Relaxed crystal structures

Zr2CCl2 (P-3m1), relaxed in r2SCAN+D4:
{"group": "P-3m1", "cell": {"a": 3.432, "c": 9.103}, "sites": [["C", "1a", 0, 0, 0], ["Zr", "2d", "1/3", "2/3", 0.1311], ["Cl", "2d", "1/3", "2/3", 0.673]]}

Hf3C2 (P-3m1), relaxed in r2SCAN+D4:
{"group": "P-3m1", "cell": {"a": 3.289, "c": 7.896}, "sites": [["Hf", "1a", 0, 0, 0], ["Hf", "2d", "1/3", "2/3", 0.3224], ["C", "2d", "1/3", "2/3", 0.8259]]}

ScHf2C2 (P-3m1), relaxed in r2SCAN+D4:
{"group": "P-3m1", "cell": {"a": 3.314, "c": 7.95}, "sites": [["Sc", "1a", 0, 0, 0], ["Hf", "2d", "1/3", "2/3", 0.3178], ["C", "2d", "1/3", "2/3", 0.8171]]}

Sc2HfC2 (P-3m1), relaxed in r2SCAN+D4:
{"group": "P-3m1", "cell": {"a": 3.303, "c": 8.222}, "sites": [["Hf", "1a", 0, 0, 0], ["Sc", "2d", "1/3", "2/3", 0.3093], ["C", "2d", "1/3", "2/3", 0.834]]}

Sc2TaC2 (P-3m1), relaxed in r2SCAN+D4:
{"group": "P-3m1", "cell": {"a": 3.217, "c": 7.99}, "sites": [["Ta", "1a", 0, 0, 0], ["Sc", "2d", "1/3", "2/3", 0.3153], ["C", "2d", "1/3", "2/3", 0.8404]]}

Y2TaC2 (P-3m1), relaxed in r2SCAN+D4:
{"group": "P-3m1", "cell": {"a": 3.357, "c": 8.66}, "sites": [["Ta", "1a", 0, 0, 0], ["Y", "2d", "1/3", "2/3", 0.3036], ["C", "2d", "1/3", "2/3", 0.8581]]}

Zr2CS2 (P-3m1), relaxed in r2SCAN+rVV10:
{"group": "P-3m1", "cell": {"a": 3.481, "c": 8.798}, "sites": [["C", "1a", 0, 0, 0], ["Zr", "2d", "1/3", "2/3", 0.1525], ["S", "2d", "1/3", "2/3", 0.6733]]}

Y2ScC2 (P-3m1), relaxed in r2SCAN+D4:
{"group": "P-3m1", "cell": {"a": 3.519, "c": 8.994}, "sites": [["Sc", "1a", 0, 0, 0], ["Y", "2d", "1/3", "2/3", 0.2886], ["C", "2d", "1/3", "2/3", 0.8411]]}

La2YC2 (P-3m1), relaxed in r2SCAN:
{"group": "P-3m1", "cell": {"a": 3.714, "c": 9.993}, "sites": [["Y", "1a", 0, 0, 0], ["La", "2d", "1/3", "2/3", 0.2859], ["C", "2d", "1/3", "2/3", 0.8428]]}

Y2HfC2 (P-3m1), relaxed in r2SCAN+D4:
{"group": "P-3m1", "cell": {"a": 3.452, "c": 8.835}, "sites": [["Hf", "1a", 0, 0, 0], ["Y", "2d", "1/3", "2/3", 0.3013], ["C", "2d", "1/3", "2/3", 0.8496]]}

Ti2CH2 (P-3m1), relaxed in r2SCAN+D4:
{"group": "P-3m1", "cell": {"a": 3.076, "c": 5.021}, "sites": [["C", "1a", 0, 0, 0], ["Ti", "2d", "1/3", "2/3", 0.2329], ["H", "2d", "1/3", "2/3", 0.6121]]}

Th2CH2 (P-3m1), relaxed in r2SCAN+D4:
{"group": "P-3m1", "cell": {"a": 3.804, "c": 6.296}, "sites": [["C", "1a", 0, 0, 0], ["Th", "2d", "1/3", "2/3", 0.2317], ["H", "2d", "1/3", "2/3", 0.617]]}

Th2CF2 (P-3m1), relaxed in r2SCAN:
{"group": "P-3m1", "cell": {"a": 3.786, "c": 6.896}, "sites": [["C", "1a", 0, 0, 0], ["Th", "2d", "1/3", "2/3", 0.2035], ["F", "2d", "1/3", "2/3", 0.6022]]}

Ce2CH2 (P-3m1), relaxed in r2SCAN+D4:
{"group": "P-3m1", "cell": {"a": 3.759, "c": 6.27}, "sites": [["C", "1a", 0, 0, 0], ["Ce", "2d", "1/3", "2/3", 0.2291], ["H", "2d", "1/3", "2/3", 0.6117]]}

Sc3C2 (P-3m1), relaxed in r2SCAN+D4:
{"group": "P-3m1", "cell": {"a": 3.357, "c": 8.42}, "sites": [["Sc", "1a", 0, 0, 0], ["Sc", "2d", "1/3", "2/3", 0.2937], ["C", "2d", "1/3", "2/3", 0.8279]]}

ScAl2C2 (P-3m1), relaxed in r2SCAN+D4:
{"group": "P-3m1", "cell": {"a": 3.39, "c": 5.789}, "sites": [["Sc", "1a", 0, 0, 0], ["Al", "2d", "1/3", "2/3", 0.6466], ["C", "2d", "1/3", "2/3", 0.2745]]}
